Relaxed structures from a DFT study of these cases:
- pseudomorphic V on bare θ-TaN(0001), ending in Ta
- V (Im-3m)

They can include metastable forms and reference structures, such as a clean host or a free molecule. Learned potentials proposed many of the starting structures, and made any amorphous part.

Whole layers (N3Ta4V, net moment 3 μB), relaxed in r2SCAN+rVV10 with the first 3 atoms held:
8
Lattice="2.5375 -1.465 0 0 2.93 0 0 0 30.6" pbc="T T F"
Ta 0 0 2
N 0.846 1.465 3.44
Ta 0 0 4.88
N 0.846 1.465 6.317
Ta 0 0 7.766
N 0.846 1.465 9.174
Ta 0 0 10.661
V 0.846 1.465 12.839

Whole layers (N3Ta4V, net moment 2.9 μB), relaxed in r2SCAN+rVV10 with the first 3 atoms held:
8
Lattice="2.5375 -1.465 0 0 2.93 0 0 0 30.6" pbc="T T F"
Ta 0 0 2
N 0.846 1.465 3.44
Ta 0 0 4.88
N 0.846 1.465 6.327
Ta 2.536 1.465 7.765
N 0.846 1.465 9.192
Ta 0.01 0 10.655
V 1.549 0 12.811

Whole layers (N3Ta4V, net moment 3.2 μB), relaxed in r2SCAN+rVV10 with the first 3 atoms held:
8
Lattice="2.5375 -1.465 0 0 2.93 0 0 0 30.6" pbc="T T F"
Ta 0 0 2
N 0.846 1.465 3.44
Ta 0 0 4.88
N 0.846 1.465 6.325
Ta 0 0 7.767
N 0.846 1.465 9.19
Ta 0 0 10.649
V 0 0 13.261

Whole layers (N3Ta4V, net moment 2.6 μB), relaxed in PBEsol with the first 3 atoms held:
8
Lattice="2.5375 -1.465 0 0 2.93 0 0 0 30.6" pbc="T T F"
Ta 0 0 2
N 0.846 1.465 3.44
Ta 0 0 4.88
N 0.846 1.465 6.313
Ta 0 0 7.754
N 0.846 1.465 9.159
Ta 0 0 10.633
V 0.846 1.465 12.83

Whole layers (N3Ta4V, net moment 1 μB), relaxed in PBEsol with the first 3 atoms held:
8
Lattice="2.5375 -1.465 0 0 2.93 0 0 0 30.6" pbc="T T F"
Ta 0 0 2
N 0.846 1.465 3.44
Ta 0 0 4.88
N 0.846 1.465 6.314
Ta 2.536 -1.463 7.755
N 0.843 1.47 9.162
Ta 0.015 2.904 10.636
V 1.29 0.696 12.804

Whole layers (N3Ta4V, net moment 2.6 μB), relaxed in rev-vdW-DF2 with the first 3 atoms held:
8
Lattice="2.5375 -1.465 0 0 2.93 0 0 0 30.6" pbc="T T F"
Ta 0 0 2
N 0.846 1.465 3.44
Ta 0 0 4.88
N 0.846 1.465 6.326
Ta 0 0 7.779
N 0.846 1.465 9.196
Ta 0 0 10.684
V 0.846 1.465 12.91

Whole layers (N3Ta4V, net moment 0.8 μB), relaxed in rev-vdW-DF2 with the first 3 atoms held:
8
Lattice="2.5375 -1.465 0 0 2.93 0 0 0 30.6" pbc="T T F"
Ta 0 0 2
N 0.846 1.465 3.44
Ta 0 0 4.88
N 0.846 1.465 6.327
Ta 2.536 -1.463 7.779
N 0.843 1.469 9.201
Ta 0.013 2.907 10.687
V 1.285 0.704 12.878

Whole layers (N3Ta4V, net moment 2.6 μB), relaxed in RPBE with the first 3 atoms held:
8
Lattice="2.5375 -1.465 0 0 2.93 0 0 0 30.6" pbc="T T F"
Ta 0 0 2
N 0.846 1.465 3.44
Ta 0 0 4.88
N 0.846 1.465 6.342
Ta 0 0 7.81
N 0.846 1.465 9.245
Ta 0 0 10.745
V 0.846 1.465 13.027

Whole layers (N3Ta4V, net moment 2 μB), relaxed in r2SCAN+rVV10 with the first 3 atoms held:
8
Lattice="2.5375 -1.465 0 0 2.93 0 0 0 30.6" pbc="T T F"
Ta 0 0 2
N 0.846 1.465 3.44
Ta 0 0 4.88
N 0.846 1.465 6.323
Ta 2.536 -1.463 7.766
N 0.843 1.472 9.183
Ta 0.014 2.907 10.662
V 1.305 0.67 12.81

Whole layers (N3Ta4V2, net moment 1.7 μB), relaxed in r2SCAN+rVV10 with the first 3 atoms held:
9
Lattice="2.5375 -1.465 0 0 2.93 0 0 0 30.6" pbc="T T F"
Ta 0 0 2
N 0.846 1.465 3.44
Ta 0 0 4.88
N 0.846 1.465 6.32
Ta 0 0 7.767
N 0.846 1.465 9.178
Ta 0 0 10.653
V 0.846 1.465 12.983
V 1.692 0 14.823

Whole layers (N3Ta4V2, net moment 0.2 μB), relaxed in r2SCAN+rVV10 with the first 3 atoms held:
9
Lattice="2.5375 -1.465 0 0 2.93 0 0 0 30.6" pbc="T T F"
Ta 0 0 2
N 0.846 1.465 3.44
Ta 0 0 4.88
N 0.846 1.465 6.319
Ta 0 0 7.767
N 0.846 1.465 9.171
Ta 0 0 10.657
V 0.846 1.465 12.953
V 0 0 14.699

Whole layers (N3Ta4V2, net moment 1.4 μB), relaxed in r2SCAN+rVV10 with the first 3 atoms held:
9
Lattice="2.5375 -1.465 0 0 2.93 0 0 0 30.6" pbc="T T F"
Ta 0 0 2
N 0.846 1.465 3.44
Ta 0 0 4.88
N 0.846 1.465 6.326
Ta 2.536 1.465 7.767
N 0.846 1.465 9.193
Ta 0.028 0 10.649
V 1.386 0 12.942
V 1.731 1.465 14.828

Whole layers (N3Ta4V2, net moment 1.3 μB), relaxed in r2SCAN+rVV10 with the first 3 atoms held:
9
Lattice="2.5375 -1.465 0 0 2.93 0 0 0 30.6" pbc="T T F"
Ta 0 0 2
N 0.846 1.465 3.44
Ta 0 0 4.88
N 0.846 1.465 6.322
Ta 2.536 -1.463 7.767
N 0.845 1.467 9.183
Ta 0.012 2.909 10.651
V 1.329 0.628 12.897
V 0.133 2.698 14.722

Whole layers (N3Ta4V2, net moment 1.5 μB), relaxed in r2SCAN+rVV10 with the first 3 atoms held:
9
Lattice="2.5375 -1.465 0 0 2.93 0 0 0 30.6" pbc="T T F"
Ta 0 0 2
N 0.846 1.465 3.44
Ta 0 0 4.88
N 0.846 1.465 6.32
Ta 2.536 -1.463 7.767
N 0.844 1.466 9.183
Ta 0.017 2.907 10.652
V 1.259 0.614 12.94
V 0.116 1.667 14.832

Whole layers (N3Ta4V2, net moment 0.5 μB), relaxed in r2SCAN+rVV10 with the first 3 atoms held:
9
Lattice="2.5375 -1.465 0 0 2.93 0 0 0 30.6" pbc="T T F"
Ta 0 0 2
N 0.846 1.465 3.44
Ta 0 0 4.88
N 0.846 1.465 6.33
Ta 0 0 7.767
N 0.846 1.465 9.189
Ta 0 0 10.648
V 0 0 13.274
V 0.846 1.465 15.056

Whole layers (N3Ta4V2, net moment 1.3 μB), relaxed in r2SCAN+rVV10 with the first 3 atoms held:
9
Lattice="2.5375 -1.465 0 0 2.93 0 0 0 30.6" pbc="T T F"
Ta 0 0 2
N 0.846 1.465 3.44
Ta 0 0 4.88
N 0.846 1.465 6.327
Ta 2.536 1.465 7.766
N 0.845 1.465 9.193
Ta 0.029 0 10.649
V 1.407 0 12.906
V 0.289 1.465 14.743

Whole layers (N3Ta4V2, net moment 2.4 μB), relaxed in r2SCAN+rVV10 with the first 3 atoms held:
9
Lattice="2.5375 -1.465 0 0 2.93 0 0 0 30.6" pbc="T T F"
Ta 0 0 2
N 0.846 1.465 3.44
Ta 0 0 4.88
N 0.846 1.465 6.32
Ta 0 0 7.767
N 0.846 1.465 9.178
Ta 0 0 10.653
V 0.836 1.482 12.983
V 1.677 0.025 14.824

Whole layers (N3Ta4V2, net moment 0.9 μB), relaxed in PBEsol with the first 3 atoms held:
9
Lattice="2.5375 -1.465 0 0 2.93 0 0 0 30.6" pbc="T T F"
Ta 0 0 2
N 0.846 1.465 3.44
Ta 0 0 4.88
N 0.846 1.465 6.314
Ta 2.537 -1.463 7.755
N 0.845 1.466 9.16
Ta 0.011 2.91 10.629
V 1.276 0.72 12.867
V 0.002 2.926 14.59

Whole layers (N3Ta4V2), relaxed in PBEsol with the first 3 atoms held:
9
Lattice="2.5375 -1.465 0 0 2.93 0 0 0 30.6" pbc="T T F"
Ta 0 0 2
N 0.846 1.465 3.44
Ta 0 0 4.88
N 0.846 1.465 6.317
Ta 2.537 -1.464 7.755
N 0.845 1.466 9.164
Ta 0.004 2.91 10.626
V 1.462 0.834 12.893
V 0.558 0.282 14.549

Whole layers (N3Ta4V2, net moment 0.9 μB), relaxed in rev-vdW-DF2 with the first 3 atoms held:
9
Lattice="2.5375 -1.465 0 0 2.93 0 0 0 30.6" pbc="T T F"
Ta 0 0 2
N 0.846 1.465 3.44
Ta 0 0 4.88
N 0.846 1.465 6.326
Ta 2.537 -1.464 7.78
N 0.845 1.466 9.197
Ta 0.011 2.911 10.68
V 1.276 0.726 12.939
V 0.004 0.009 14.686

Whole layers (N3Ta4V2), relaxed in rev-vdW-DF2 with the first 3 atoms held:
9
Lattice="2.5375 -1.465 0 0 2.93 0 0 0 30.6" pbc="T T F"
Ta 0 0 2
N 0.846 1.465 3.44
Ta 0 0 4.88
N 0.846 1.465 6.328
Ta 2.537 -1.464 7.779
N 0.845 1.466 9.2
Ta 0.005 2.912 10.677
V 1.452 0.84 12.962
V 0.524 0.28 14.639

Whole layers (N3Ta4V2, net moment 1.2 μB), relaxed in RPBE with the first 3 atoms held:
9
Lattice="2.5375 -1.465 0 0 2.93 0 0 0 30.6" pbc="T T F"
Ta 0 0 2
N 0.846 1.465 3.44
Ta 0 0 4.88
N 0.846 1.465 6.342
Ta 2.537 -1.464 7.811
N 0.846 1.465 9.246
Ta 0.01 2.912 10.742
V 1.273 0.722 13.054
V 2.529 -1.458 14.884

Whole layers (N3Ta4V2, net moment 2 μB), relaxed in r2SCAN+rVV10 with the first 3 atoms held:
9
Lattice="2.5375 -1.465 0 0 2.93 0 0 0 30.6" pbc="T T F"
Ta 0 0 2
N 0.846 1.465 3.44
Ta 0 0 4.88
N 0.846 1.465 6.322
Ta 2.536 -1.463 7.767
N 0.845 1.467 9.183
Ta 0.012 2.909 10.651
V 1.33 0.627 12.897
V 0.135 2.695 14.722

Whole layers (N3Ta4V3, net moment 2 μB), relaxed in r2SCAN+rVV10 with the first 3 atoms held:
10
Lattice="2.5375 -1.465 0 0 2.93 0 0 0 30.6" pbc="T T F"
Ta 0 0 2
N 0.846 1.465 3.44
Ta 0 0 4.88
N 0.846 1.465 6.32
Ta 2.536 -1.463 7.767
N 0.843 1.467 9.182
Ta 0.013 2.904 10.655
V 1.281 0.664 12.928
V 0.018 1.408 14.912
V 1.3 0.687 16.757

Whole layers (N3Ta4V3, net moment 2.2 μB), relaxed in r2SCAN+rVV10 with the first 3 atoms held:
10
Lattice="2.5375 -1.465 0 0 2.93 0 0 0 30.6" pbc="T T F"
Ta 0 0 2
N 0.846 1.465 3.44
Ta 0 0 4.88
N 0.846 1.465 6.321
Ta 2.536 1.463 7.766
N 0.843 1.461 9.182
Ta 0.009 0.016 10.654
V 1.299 -0.68 12.895
V 0.038 0.065 14.838
V 1.33 -0.628 16.701

Whole layers (N3Ta4V3, net moment 1.8 μB), relaxed in r2SCAN+rVV10 with the first 3 atoms held:
10
Lattice="2.5375 -1.465 0 0 2.93 0 0 0 30.6" pbc="T T F"
Ta 0 0 2
N 0.846 1.465 3.44
Ta 0 0 4.88
N 0.846 1.465 6.327
Ta 2.537 1.465 7.766
N 0.845 1.465 9.193
Ta 0.036 0 10.649
V 1.376 0 12.883
V 0.266 1.465 14.805
V 0.796 0 16.654

Whole layers (N3Ta4V3, net moment 1.7 μB), relaxed in r2SCAN+rVV10 with the first 3 atoms held:
10
Lattice="2.5375 -1.465 0 0 2.93 0 0 0 30.6" pbc="T T F"
Ta 0 0 2
N 0.846 1.465 3.44
Ta 0 0 4.88
N 0.846 1.465 6.321
Ta 0 0 7.767
N 0.846 1.465 9.181
Ta 2.537 -1.465 10.652
V 0.833 1.487 12.968
V 1.674 0.028 14.865
V 2.517 -1.434 16.711

Whole layers (N3Ta4V3, net moment 0.8 μB), relaxed in r2SCAN+rVV10 with the first 3 atoms held:
10
Lattice="2.5375 -1.465 0 0 2.93 0 0 0 30.6" pbc="T T F"
Ta 0 0 2
N 0.846 1.465 3.44
Ta 0 0 4.88
N 0.844 1.466 6.321
Ta 2.534 1.466 7.767
N 0.842 1.466 9.181
Ta 2.532 1.466 10.651
V 0.831 1.483 12.963
V 1.673 0.025 14.865
V 0.826 1.493 16.7

Whole layers (N3Ta4V3, net moment 2.9 μB), relaxed in r2SCAN+rVV10 with the first 3 atoms held:
10
Lattice="2.5375 -1.465 0 0 2.93 0 0 0 30.6" pbc="T T F"
Ta 0 0 2
N 0.846 1.465 3.44
Ta 0 0 4.88
N 0.846 1.465 6.319
Ta 0 2.93 7.767
N 0.846 1.464 9.173
Ta 0 2.929 10.66
V 0.846 1.461 12.909
V 0 2.924 14.806
V 0.846 1.458 16.592

Whole layers (N3Ta4V3, net moment 3 μB), relaxed in r2SCAN+rVV10 with the first 3 atoms held:
10
Lattice="2.5375 -1.465 0 0 2.93 0 0 0 30.6" pbc="T T F"
Ta 0 0 2
N 0.846 1.465 3.44
Ta 0 0 4.88
N 0.846 1.465 6.32
Ta 0 2.929 7.767
N 0.846 1.464 9.174
Ta 0 2.929 10.658
V 0.846 1.465 12.939
V 0 0 14.877
V 1.692 0 16.677

Whole layers (N3Ta4V3, net moment 2 μB), relaxed in r2SCAN+rVV10 with the first 3 atoms held:
10
Lattice="2.5375 -1.465 0 0 2.93 0 0 0 30.6" pbc="T T F"
Ta 0 0 2
N 0.846 1.465 3.44
Ta 0 0 4.88
N 0.846 1.465 6.32
Ta 2.536 -1.463 7.767
N 0.846 1.468 9.182
Ta 0.016 2.906 10.655
V 1.325 0.685 12.929
V 1.311 2.139 14.912
V 1.297 0.658 16.756

Whole layers (N3Ta4V3, net moment 2.2 μB), relaxed in r2SCAN+rVV10 with the first 3 atoms held:
10
Lattice="2.5375 -1.465 0 0 2.93 0 0 0 30.6" pbc="T T F"
Ta 0 0 2
N 0.846 1.465 3.44
Ta 0 0 4.88
N 0.846 1.465 6.321
Ta 2.536 -1.463 7.766
N 0.844 1.469 9.182
Ta 0.009 2.914 10.654
V 1.299 0.682 12.895
V 0.036 2.867 14.838
V 1.329 0.626 16.701

Whole layers (N3Ta4V3, net moment 2.2 μB), relaxed in r2SCAN+rVV10 with the first 3 atoms held:
10
Lattice="2.5375 -1.465 0 0 2.93 0 0 0 30.6" pbc="T T F"
Ta 0 0 2
N 0.846 1.465 3.44
Ta 0 0 4.88
N 0.846 1.465 6.321
Ta 0.003 0 7.766
N 0.851 1.465 9.182
Ta 2.519 1.465 10.654
V 2.478 0 12.895
V 2.462 1.465 14.838
V 2.415 0 16.7

Whole layers (N3Ta4V3, net moment 2.3 μB), relaxed in r2SCAN+rVV10 with the first 3 atoms held:
10
Lattice="2.5375 -1.465 0 0 2.93 0 0 0 30.6" pbc="T T F"
Ta 0 0 2
N 0.846 1.465 3.44
Ta 0 0 4.88
N 0.846 1.465 6.321
Ta 2.537 1.465 7.767
N 0.845 1.465 9.18
Ta 2.534 1.465 10.654
V 1.113 1.465 12.955
V 2.369 0 14.885
V 1.026 0 16.744

Whole layers (N3Ta4V3, net moment 2.5 μB), relaxed in r2SCAN+rVV10 with the first 3 atoms held:
10
Lattice="2.5375 -1.465 0 0 2.93 0 0 0 30.6" pbc="T T F"
Ta 0 0 2
N 0.846 1.465 3.44
Ta 0 0 4.88
N 0.846 1.465 6.33
Ta 2.537 1.465 7.766
N 0.845 1.465 9.194
Ta 0.021 0 10.653
V 1.459 0 12.843
V 2.21 1.465 14.775
V 1.29 0 16.563

Whole layers (N3Ta4V3, net moment 2 μB), relaxed in r2SCAN+rVV10 with the first 3 atoms held:
10
Lattice="2.5375 -1.465 0 0 2.93 0 0 0 30.6" pbc="T T F"
Ta 0 0 2
N 0.846 1.465 3.44
Ta 0 0 4.88
N 0.846 1.465 6.32
Ta 2.536 1.463 7.767
N 0.843 1.463 9.182
Ta 0.013 0.026 10.654
V 1.282 -0.662 12.928
V 0.024 1.527 14.91
V 1.31 -0.677 16.756

Whole layers (N3Ta4V3, net moment 0.5 μB), relaxed in PBEsol with the first 3 atoms held:
10
Lattice="2.5375 -1.465 0 0 2.93 0 0 0 30.6" pbc="T T F"
Ta 0 0 2
N 0.846 1.465 3.44
Ta 0 0 4.88
N 0.846 1.465 6.315
Ta 2.536 -1.462 7.755
N 0.843 1.469 9.164
Ta 0.012 2.909 10.628
V 1.32 0.71 12.859
V 0.263 0.103 14.785
V 1.805 0.978 16.535

Whole layers (N3Ta4V3, net moment 1.3 μB), relaxed in rev-vdW-DF2 with the first 3 atoms held:
10
Lattice="2.5375 -1.465 0 0 2.93 0 0 0 30.6" pbc="T T F"
Ta 0 0 2
N 0.846 1.465 3.44
Ta 0 0 4.88
N 0.846 1.465 6.326
Ta 2.536 -1.463 7.78
N 0.843 1.469 9.2
Ta 0.01 2.913 10.68
V 1.282 0.708 12.935
V 0.015 2.904 14.861
V 1.298 0.683 16.671

Whole layers (N3Ta4V3, net moment 1.5 μB), relaxed in RPBE with the first 3 atoms held:
10
Lattice="2.5375 -1.465 0 0 2.93 0 0 0 30.6" pbc="T T F"
Ta 0 0 2
N 0.846 1.465 3.44
Ta 0 0 4.88
N 0.846 1.465 6.343
Ta 2.537 -1.464 7.811
N 0.844 1.468 9.248
Ta 0.009 2.915 10.742
V 1.28 0.713 13.046
V 0.013 2.909 15.042
V 1.298 0.685 16.91

Whole layers (N3Ta4V3, net moment 1.6 μB), relaxed in r2SCAN+rVV10 with the first 3 atoms held:
10
Lattice="2.5375 -1.465 0 0 2.93 0 0 0 30.6" pbc="T T F"
Ta 0 0 2
N 0.846 1.465 3.44
Ta 0 0 4.88
N 0.846 1.465 6.321
Ta 2.537 -1.463 7.766
N 0.844 1.469 9.182
Ta 0.01 2.914 10.654
V 1.301 0.681 12.895
V 0.043 2.866 14.838
V 1.336 0.624 16.701
